Relaxed structures: Pm-3m SrTiO3(100) on Pnma CaSnO3(010)

2 cells of SrTiO3(100) on 1 of CaSnO3(010), with [01-1] along [001]; the film is strained by +3.0% and −0.1% in the plane and −0.6% along its normal. The learned potential PET-MAD placed the film on the substrate, for up to three pairs of terminations. DFT then relaxed up to 6 Å on each side of the interface, with the rest of the substrate held and the rest of the film rigid, and the same atoms of each slab alone.

The interface (10 Ca, 60 O, 10 Sn, 10 Sr and 10 Ti atoms), relaxed in r2SCAN+rVV10:
100
Lattice="5.5101 0 0 0 5.6828 0 0 0 50.4" pbc="T T F"
O 3.768 1.106 6.512
O 4.495 3.949 6.511
Sn 5.419 0.029 6.923
Sn 2.847 2.871 6.922
O 1.173 1.613 7.26
O 1.582 4.454 7.261
Ca 2.654 0.288 8.793
Ca 0.101 3.129 8.794
O 3.332 2.624 8.876
O 4.933 5.465 8.877
O 1.091 1.69 10.38
O 1.663 4.531 10.381
Sn 2.755 2.835 10.834
Sn 0 5.676 10.835
O 3.842 1.141 11.258
O 4.423 3.982 11.258
O 0.57 0.218 12.804
Ca 5.433 2.535 12.804
O 2.185 3.059 12.804
Ca 2.832 5.377 12.804
O 3.842 1.141 14.35
O 4.423 3.982 14.35
Sn 0 0 14.775
Sn 2.755 2.841 14.775
O 1.087 1.7 15.201
O 1.668 4.542 15.201
Ca 2.678 0.306 16.747
O 3.325 2.624 16.747
Ca 0.077 3.147 16.747
O 4.94 5.465 16.747
O 1.087 1.7 18.293
O 1.668 4.542 18.293
Sn 0 0 18.718
Sn 2.755 2.841 18.718
O 3.842 1.141 19.143
O 4.423 3.982 19.143
O 0.579 0.221 20.681
Ca 5.427 2.535 20.691
O 2.176 3.062 20.681
Ca 2.838 5.376 20.691
O 3.843 1.136 22.234
O 4.422 3.978 22.233
Sn 2.74 2.834 22.641
Sn 0.015 5.675 22.641
O 1.071 1.71 23.084
O 1.685 4.551 23.083
O 3.237 2.644 24.612
O 5.029 5.484 24.612
Ca 2.702 0.281 24.68
Ca 0.053 3.122 24.68
O 1.196 1.503 26.247
O 1.56 4.344 26.248
Ti 5.45 0.13 26.465
Ti 2.814 2.971 26.466
O 3.987 1.211 26.696
O 4.278 4.053 26.697
O 2.578 2.768 28.402
O 0.177 5.611 28.402
Sr 0.011 2.836 28.46
Sr 2.745 5.676 28.46
Ti 0.021 0.027 30.336
O 4.178 1.372 30.286
Ti 2.736 2.868 30.336
O 4.087 4.213 30.285
O 1.422 1.293 30.409
O 1.333 4.135 30.409
Sr 0 2.783 32.273
O 2.755 2.783 32.273
O 0 5.624 32.273
Sr 2.755 5.624 32.273
O 1.378 1.362 34.213
O 4.133 1.362 34.213
Ti 2.755 2.783 34.213
O 1.378 4.204 34.213
O 4.133 4.204 34.213
Ti 0 5.624 34.213
Sr 0 2.783 36.153
O 2.755 2.783 36.153
O 0 5.624 36.153
Sr 2.755 5.624 36.153
O 1.378 1.362 38.092
O 4.133 1.362 38.092
Ti 2.755 2.783 38.092
O 1.378 4.204 38.092
O 4.133 4.204 38.092
Ti 0 5.624 38.092
Sr 0.008 2.788 39.963
O 2.752 2.779 40.011
Sr 2.763 5.629 39.963
O 5.507 5.621 40.011
O 1.377 1.358 41.964
O 4.134 1.364 41.964
Ti 2.775 2.793 42.012
O 1.379 4.206 41.964
O 4.132 4.2 41.964
Ti 0.019 5.634 42.012
Sr 0.017 2.794 43.66
Sr 2.772 5.635 43.66
O 2.747 2.776 43.893
O 5.502 5.618 43.893

The strained slab of Pm-3m SrTiO3(100) alone (30 O, 10 Sr and 10 Ti atoms), relaxed in r2SCAN+rVV10:
50
Lattice="5.5101 0 0 0 5.6828 0 0 0 30.72" pbc="T T F"
Ti 0.002 0.064 6.743
O 1.364 1.282 6.664
O 4.145 1.278 6.668
Ti 2.754 2.905 6.743
O 1.391 4.123 6.665
O 4.122 4.119 6.669
Sr 2.758 0.014 8.458
Sr 5.506 2.856 8.459
O 2.751 2.727 8.572
O 0.005 5.57 8.572
Ti 0.004 0.048 10.526
O 1.422 1.266 10.518
O 4.18 1.358 10.512
Ti 2.75 2.889 10.526
O 1.334 4.107 10.517
O 4.086 4.199 10.511
Sr 0 2.776 12.442
O 2.755 2.776 12.442
O 0 5.618 12.442
Sr 2.755 5.618 12.442
O 1.378 1.356 14.382
O 4.133 1.356 14.382
Ti 2.755 2.776 14.382
O 1.378 4.197 14.382
O 4.133 4.197 14.382
Ti 0 5.618 14.382
Sr 0 2.776 16.321
O 2.755 2.776 16.321
O 0 5.618 16.321
Sr 2.755 5.618 16.321
O 1.378 1.356 18.261
O 4.133 1.356 18.261
Ti 2.755 2.776 18.261
O 1.378 4.197 18.261
O 4.133 4.197 18.261
Ti 0 5.618 18.261
Sr 0.008 2.781 20.132
Sr 2.763 5.622 20.132
O 2.752 2.773 20.18
O 5.507 5.614 20.18
O 1.377 1.352 22.133
O 4.134 1.358 22.132
O 1.379 4.199 22.132
O 4.132 4.193 22.133
Ti 2.775 2.787 22.181
Ti 0.019 5.628 22.181
Sr 0.017 2.788 23.829
Sr 2.772 5.629 23.829
O 2.747 2.77 24.062
O 5.502 5.611 24.062

The interface (10 Ca, 60 O, 10 Sn, 10 Sr and 10 Ti atoms), relaxed in r2SCAN+rVV10:
100
Lattice="5.5101 0 0 0 5.6828 0 0 0 50.4" pbc="T T F"
O 3.226 2.615 6.628
O 5.038 5.455 6.629
Ca 2.883 0.353 6.818
Ca 5.385 3.196 6.818
O 1.038 1.751 8.194
O 1.718 4.591 8.195
Sn 0.018 0.011 8.586
Sn 2.738 2.852 8.585
O 3.804 1.102 9.007
O 4.463 3.944 9.007
O 0.571 0.222 10.56
Ca 5.439 2.531 10.574
O 2.184 3.063 10.56
Ca 2.826 5.372 10.574
O 3.842 1.141 12.103
O 4.423 3.982 12.103
Sn 0 0 12.528
Sn 2.755 2.841 12.528
O 1.087 1.7 12.954
O 1.668 4.542 12.954
Ca 2.678 0.306 14.5
O 3.325 2.624 14.5
Ca 0.077 3.147 14.5
O 4.94 5.465 14.5
O 1.087 1.7 16.046
O 1.668 4.542 16.046
Sn 0 0 16.471
Sn 2.755 2.841 16.471
O 3.842 1.141 16.896
O 4.423 3.982 16.896
O 0.57 0.218 18.442
Ca 5.433 2.535 18.442
O 2.185 3.059 18.442
Ca 2.832 5.377 18.442
O 3.845 1.141 19.978
O 4.42 3.982 19.977
Sn 2.751 2.836 20.406
Sn 0.004 5.678 20.406
O 1.087 1.695 20.849
O 1.668 4.536 20.85
Ca 2.688 0.292 22.404
O 3.305 2.625 22.363
Ca 0.066 3.133 22.403
O 4.959 5.466 22.363
O 1.098 1.696 24.01
O 1.657 4.537 24.012
Sn 5.484 0.005 24.336
Sn 2.781 2.846 24.336
O 3.833 1.129 24.665
O 4.432 3.971 24.666
O 0.264 0.044 26.392
O 2.49 2.884 26.392
Sr 5.476 2.657 26.459
Sr 2.788 5.498 26.458
O 4.064 1.36 28.23
O 4.2 4.201 28.229
Ti 2.721 2.682 28.318
Ti 0.033 5.523 28.318
O 1.331 1.454 28.453
O 1.422 4.295 28.452
O 2.827 2.827 30.254
Sr 5.495 2.771 30.281
Sr 2.769 5.612 30.281
O 5.436 5.668 30.255
O 1.377 1.386 32.184
O 4.132 1.386 32.184
Ti 2.754 2.807 32.184
O 1.377 4.228 32.184
O 4.132 4.228 32.184
Ti 5.509 5.648 32.184
O 2.754 2.807 34.124
Sr 5.509 2.807 34.124
Sr 2.754 5.648 34.124
O 5.509 5.648 34.124
O 1.377 1.386 36.063
O 4.132 1.386 36.063
Ti 2.754 2.807 36.063
O 1.377 4.228 36.063
O 4.132 4.228 36.063
Ti 5.509 5.648 36.063
O 2.754 2.807 38.003
Sr 5.509 2.807 38.003
Sr 2.754 5.648 38.003
O 5.509 5.648 38.003
Ti 5.508 0.076 39.913
O 1.385 1.338 39.928
O 4.142 1.343 39.928
Ti 2.753 2.918 39.913
O 1.387 4.184 39.928
O 4.14 4.18 39.928
O 2.757 2.76 41.866
O 0.002 5.602 41.866
Sr 2.76 0.059 41.974
Sr 0.005 2.9 41.974
Ti 0.003 0.096 43.694
Ti 2.758 2.937 43.694
O 1.369 1.317 43.78
O 4.148 1.317 43.779
O 1.393 4.158 43.779
O 4.124 4.158 43.78

The strained slab of Pm-3m SrTiO3(100) alone (30 O, 10 Sr and 10 Ti atoms), relaxed in r2SCAN+rVV10:
50
Lattice="5.5101 0 0 0 5.6828 0 0 0 30.72" pbc="T T F"
O 2.756 2.755 6.658
O 0.002 5.675 6.657
Sr 2.744 0.031 6.889
Sr 5.5 2.831 6.889
Ti 5.5 0.008 8.543
Ti 2.745 2.851 8.543
O 1.371 1.393 8.607
O 4.133 1.391 8.608
O 1.377 4.232 8.573
O 4.125 4.235 8.573
O 2.754 2.82 10.534
O 5.509 5.637 10.535
Sr 5.505 2.828 10.589
Sr 2.75 5.668 10.588
O 1.375 1.395 12.46
O 4.13 1.395 12.46
Ti 2.752 2.816 12.46
O 1.375 4.237 12.46
O 4.13 4.237 12.46
Ti 5.508 5.657 12.46
O 2.752 2.816 14.4
Sr 5.508 2.816 14.4
Sr 2.752 5.657 14.4
O 5.508 5.657 14.4
O 1.375 1.395 16.339
O 4.13 1.395 16.339
Ti 2.752 2.816 16.339
O 1.375 4.237 16.339
O 4.13 4.237 16.339
Ti 5.508 5.657 16.339
O 2.752 2.816 18.279
Sr 5.508 2.816 18.279
Sr 2.752 5.657 18.279
O 5.508 5.657 18.279
Ti 5.506 0.085 20.189
O 1.383 1.347 20.204
O 4.141 1.352 20.204
Ti 2.751 2.927 20.189
O 1.386 4.193 20.204
O 4.138 4.189 20.204
O 2.755 2.769 22.142
O 0 5.61 22.142
Sr 2.759 0.068 22.25
Sr 0.004 2.909 22.25
Ti 0.001 0.104 23.97
Ti 2.756 2.946 23.97
O 1.367 1.325 24.056
O 4.147 1.325 24.055
O 1.392 4.167 24.055
O 4.122 4.167 24.056

The interface (10 Ca, 60 O, 10 Sn, 10 Sr and 10 Ti atoms), relaxed in r2SCAN+rVV10:
100
Lattice="5.5101 0 0 0 5.6828 0 0 0 50.4" pbc="T T F"
O 3.226 2.615 6.555
O 5.038 5.455 6.557
Ca 2.883 0.353 6.745
Ca 5.385 3.196 6.745
O 1.038 1.751 8.121
O 1.718 4.591 8.122
Sn 0.018 0.011 8.513
Sn 2.738 2.852 8.512
O 3.804 1.102 8.934
O 4.463 3.944 8.934
O 0.571 0.222 10.487
Ca 5.439 2.531 10.501
O 2.184 3.063 10.487
Ca 2.826 5.372 10.501
O 3.842 1.141 12.03
O 4.423 3.982 12.03
Sn 0 0 12.455
Sn 2.755 2.841 12.455
O 1.087 1.7 12.881
O 1.668 4.542 12.881
Ca 2.678 0.306 14.427
O 3.325 2.624 14.427
Ca 0.077 3.147 14.427
O 4.94 5.465 14.427
O 1.087 1.7 15.973
O 1.668 4.542 15.973
Sn 0 0 16.398
Sn 2.755 2.841 16.398
O 3.842 1.141 16.824
O 4.423 3.982 16.824
O 0.57 0.218 18.37
Ca 5.433 2.535 18.37
O 2.185 3.059 18.37
Ca 2.832 5.377 18.37
O 3.841 1.144 19.92
O 4.423 3.985 19.92
Sn 5.508 0.006 20.339
Sn 2.756 2.847 20.339
O 1.083 1.711 20.721
O 1.671 4.552 20.721
Ca 2.674 0.312 22.266
O 3.352 2.615 22.323
Ca 0.079 3.154 22.266
O 4.911 5.457 22.323
O 1.126 1.621 23.65
O 1.626 4.462 23.65
Sn 0.057 0.044 24.256
Sn 2.694 2.885 24.257
O 3.629 0.964 24.665
O 4.632 3.807 24.666
O 1.691 2.706 26.128
O 1.058 5.547 26.128
Ti 2.817 0.638 26.447
Ti 5.444 3.478 26.448
O 4.347 2.135 26.824
O 3.912 4.977 26.823
O 2.497 0.907 28.346
O 0.252 3.748 28.345
Sr 5.499 0.632 28.411
Sr 2.76 3.474 28.411
O 4.186 2.222 30.22
O 4.073 5.064 30.22
Ti 2.72 0.694 30.289
Ti 0.027 3.535 30.29
O 1.411 2.297 30.388
O 1.337 5.138 30.388
O 2.752 0.814 32.225
Sr 5.507 0.814 32.225
Sr 2.752 3.655 32.225
O 5.507 3.655 32.225
Ti 2.752 0.814 34.165
O 1.374 2.235 34.165
O 4.129 2.235 34.165
Ti 5.507 3.655 34.165
O 1.374 5.076 34.165
O 4.129 5.076 34.165
O 2.752 0.814 36.105
Sr 5.507 0.814 36.105
Sr 2.752 3.655 36.105
O 5.507 3.655 36.105
Ti 2.752 0.814 38.044
O 1.374 2.235 38.044
O 4.129 2.235 38.044
Ti 5.507 3.655 38.044
O 1.374 5.076 38.044
O 4.129 5.076 38.044
Sr 0.004 0.819 39.915
Sr 2.759 3.66 39.915
O 2.748 0.81 39.963
O 5.503 3.652 39.963
O 1.376 2.237 41.916
O 4.129 2.231 41.916
O 1.374 5.072 41.916
O 4.131 5.078 41.916
Ti 2.771 0.824 41.964
Ti 0.016 3.665 41.964
Sr 0.014 0.825 43.612
Sr 2.769 3.666 43.612
O 2.743 0.807 43.845
O 5.498 3.649 43.845
